Relaxed structures: P-6m2 NbN(10-10) on Pmmn Cu3Al(100)

8 cells of NbN(10-10) on 3 of Cu3Al(100), with [2-423] along [01-1]; the film is strained by +4.7% and −3.1% in the plane and −0.7% along its normal. The learned potential PET-MAD placed the film on the substrate, for up to three pairs of terminations. DFT then relaxed up to 6 Å on each side of the interface, with the rest of the substrate held and the rest of the film rigid, and the same atoms of each slab alone.

The interface (18 Al, 54 Cu, 40 N and 40 Nb atoms), relaxed in r2SCAN+rVV10:
152
Lattice="4.4982 5.0961 0 -8.9964 5.0961 0 0 0 38.4" pbc="T T F"
Al -0.741 2.546 7.634
Al -5.239 7.642 7.634
Al -0.741 7.642 7.634
Cu -2.994 3.82 7.727
Cu 1.505 3.82 7.727
Cu -5.243 5.094 7.726
Cu -0.745 5.094 7.726
Cu 3.753 5.094 7.726
Cu -7.488 6.368 7.726
Cu -2.99 6.368 7.726
Cu 1.508 6.368 7.726
Cu -2.994 8.916 7.727
Cu -1.52 1.283 9.801
Cu -3.778 2.546 9.804
Cu 0.72 2.546 9.804
Cu -6.02 3.812 9.798
Cu -1.522 3.812 9.798
Cu 2.976 3.812 9.798
Al -8.262 5.096 9.79
Al -3.764 5.096 9.79
Al 0.734 5.096 9.79
Cu -6.018 6.379 9.801
Cu -1.52 6.379 9.801
Cu -3.778 7.642 9.804
Al -0.755 2.549 11.872
Cu -2.994 3.824 11.87
Cu 1.504 3.824 11.87
Cu -5.249 5.095 11.867
Cu -0.75 5.095 11.867
Cu 3.748 5.095 11.867
Cu -7.493 6.366 11.87
Cu -2.995 6.366 11.87
Cu 1.504 6.366 11.87
Al -5.253 7.645 11.872
Al -0.755 7.645 11.872
Cu -2.994 8.92 11.87
Cu -1.557 1.264 13.93
Cu 0.733 2.525 13.926
Cu -3.77 2.561 13.95
Cu -1.545 3.828 13.943
Cu 2.968 3.804 13.94
Al 0.696 5.099 13.938
Cu -6.014 6.362 13.947
Cu -6.047 3.826 13.964
Al -8.269 5.084 13.956
Al -3.791 5.096 13.99
Cu -1.548 6.372 13.97
Cu -3.753 7.644 13.959
Al -0.749 2.531 15.938
Cu 1.493 3.832 15.949
Cu 3.746 5.111 15.973
Cu -7.444 6.348 16.009
Cu 1.49 6.345 16.029
Al -5.221 7.62 16.019
Al -0.758 7.669 15.986
Cu -2.958 3.829 16.058
Cu -5.25 5.096 16.114
Cu -0.722 5.07 16.077
Cu -2.999 6.381 16.07
Cu -2.985 8.921 16.117
Cu 0.751 2.564 17.915
Cu 2.935 3.82 17.909
Cu -1.55 1.312 18.042
Cu -3.792 2.519 18
Cu -1.473 6.354 17.998
Cu -1.481 3.716 18.096
Al -8.41 5.132 18.094
Al -3.639 5.068 18.125
Cu -5.999 3.825 18.195
Cu -6.079 6.379 18.187
Cu -3.79 7.646 18.189
Al 0.738 5.086 18.255
N 1.263 3.934 19.881
N 4.172 5.188 19.929
N 0.14 6.428 19.876
N -1.544 2.638 19.962
N -2.771 5.163 19.955
N -5.502 3.885 20.097
N -6.589 6.458 20.092
N -3.796 7.72 20.128
Nb 0.434 2 20.666
Nb -3.529 3.254 20.679
Nb -7.419 4.534 20.737
Nb -0.736 4.531 20.661
Nb -4.669 5.818 20.739
Nb 2.134 5.825 20.655
Nb -1.852 7.084 20.688
Nb -5.741 8.363 20.676
N -2.954 1.983 22.368
N -0.14 3.27 22.364
N -4.079 4.532 22.405
N 2.674 4.545 22.361
N -8.017 5.82 22.398
N -1.271 5.806 22.371
N -5.206 7.095 22.421
N -2.391 8.352 22.425
Nb -0.987 1.355 23.213
Nb 1.825 2.632 23.219
Nb -2.109 3.9 23.216
Nb -6.048 5.175 23.247
Nb 0.702 5.175 23.208
Nb -3.232 6.448 23.236
Nb -0.423 7.718 23.223
Nb -4.365 8.998 23.233
N -1.547 2.627 24.924
N -5.483 3.901 24.924
N 1.264 3.901 24.924
N -2.672 5.175 24.924
N 4.075 5.175 24.924
N -6.608 6.449 24.924
N 0.14 6.449 24.924
N -3.796 7.723 24.924
Nb 0.418 1.99 25.755
Nb -3.518 3.264 25.755
Nb -7.454 4.538 25.755
Nb -0.707 4.538 25.755
Nb -4.643 5.812 25.755
Nb 2.104 5.812 25.755
Nb -1.831 7.086 25.755
Nb -5.767 8.36 25.755
N -2.956 1.99 27.459
N -0.145 3.264 27.459
N -4.081 4.538 27.459
N 2.667 4.538 27.459
N -8.017 5.812 27.459
N -1.269 5.812 27.459
N -5.205 7.086 27.459
N -2.394 8.36 27.459
Nb -0.987 1.353 28.301
Nb 1.824 2.627 28.301
Nb -2.112 3.901 28.301
Nb -6.048 5.175 28.301
Nb 0.699 5.175 28.301
Nb -3.236 6.449 28.301
Nb -0.425 7.723 28.301
Nb -4.361 8.997 28.301
N -1.55 2.626 30.008
N -5.486 3.9 30.008
N 1.262 3.9 30.008
N -2.674 5.174 30.008
N 4.073 5.174 30.008
N -6.61 6.448 30.008
N 0.137 6.448 30.008
N -3.799 7.722 30.008
Nb 0.418 1.991 30.785
Nb -3.518 3.265 30.785
Nb -7.454 4.539 30.785
Nb -0.706 4.539 30.785
Nb -4.642 5.813 30.785
Nb 2.105 5.813 30.785
Nb -1.831 7.087 30.785
Nb -5.767 8.361 30.785

The strained slab of P-6m2 NbN(10-10) alone (40 N and 40 Nb atoms), relaxed in r2SCAN+rVV10:
80
Lattice="4.4982 5.0961 0 -8.9964 5.0961 0 0 0 24" pbc="T T F"
N -1.556 2.612 6.675
N -5.492 3.886 6.675
N 1.256 3.886 6.675
N -2.68 5.16 6.675
N 4.067 5.16 6.675
N -6.616 6.434 6.675
N 0.131 6.434 6.675
N -3.805 7.708 6.675
Nb 0.412 1.975 7.243
Nb -3.524 3.248 7.243
Nb -7.46 4.523 7.243
Nb -0.713 4.522 7.243
Nb -4.649 5.797 7.243
Nb 2.099 5.796 7.243
Nb -1.837 7.071 7.243
Nb -5.773 8.345 7.243
N -2.961 1.975 9
N -0.15 3.249 9
N -4.086 4.523 9
N 2.662 4.523 9
N -8.022 5.797 9
N -1.275 5.797 9
N -5.21 7.071 9
N -2.399 8.345 9
Nb -0.993 1.338 9.817
Nb 1.818 2.612 9.817
Nb -2.118 3.886 9.817
Nb -6.054 5.16 9.817
Nb 0.694 5.16 9.817
Nb -3.242 6.434 9.817
Nb -0.431 7.708 9.817
Nb -4.367 8.982 9.817
N -1.554 2.612 11.521
N -5.49 3.886 11.521
N 1.257 3.886 11.521
N -2.679 5.16 11.521
N 4.068 5.16 11.521
N -6.615 6.434 11.521
N 0.132 6.434 11.521
N -3.803 7.708 11.521
Nb 0.41 1.975 12.352
Nb -3.525 3.249 12.352
Nb -7.461 4.523 12.352
Nb -0.714 4.523 12.352
Nb -4.65 5.797 12.352
Nb 2.097 5.797 12.352
Nb -1.839 7.071 12.352
Nb -5.775 8.345 12.352
N -2.963 1.974 14.057
N -0.152 3.249 14.057
N -4.088 4.523 14.057
N 2.659 4.523 14.057
N -8.024 5.797 14.057
N -1.276 5.797 14.057
N -5.212 7.071 14.057
N -2.401 8.345 14.057
Nb -0.995 1.337 14.898
Nb 1.817 2.611 14.898
Nb -2.119 3.885 14.898
Nb -6.055 5.159 14.898
Nb 0.692 5.159 14.898
Nb -3.244 6.433 14.898
Nb -0.432 7.707 14.898
Nb -4.368 8.981 14.898
N -1.557 2.611 16.606
N -5.493 3.885 16.606
N 1.255 3.885 16.606
N -2.681 5.159 16.606
N 4.066 5.159 16.606
N -6.617 6.433 16.606
N 0.13 6.433 16.606
N -3.806 7.707 16.606
Nb 0.411 1.976 17.382
Nb -3.525 3.25 17.382
Nb -7.461 4.524 17.382
Nb -0.713 4.524 17.382
Nb -4.649 5.798 17.382
Nb 2.098 5.798 17.382
Nb -1.838 7.072 17.382
Nb -5.774 8.346 17.382
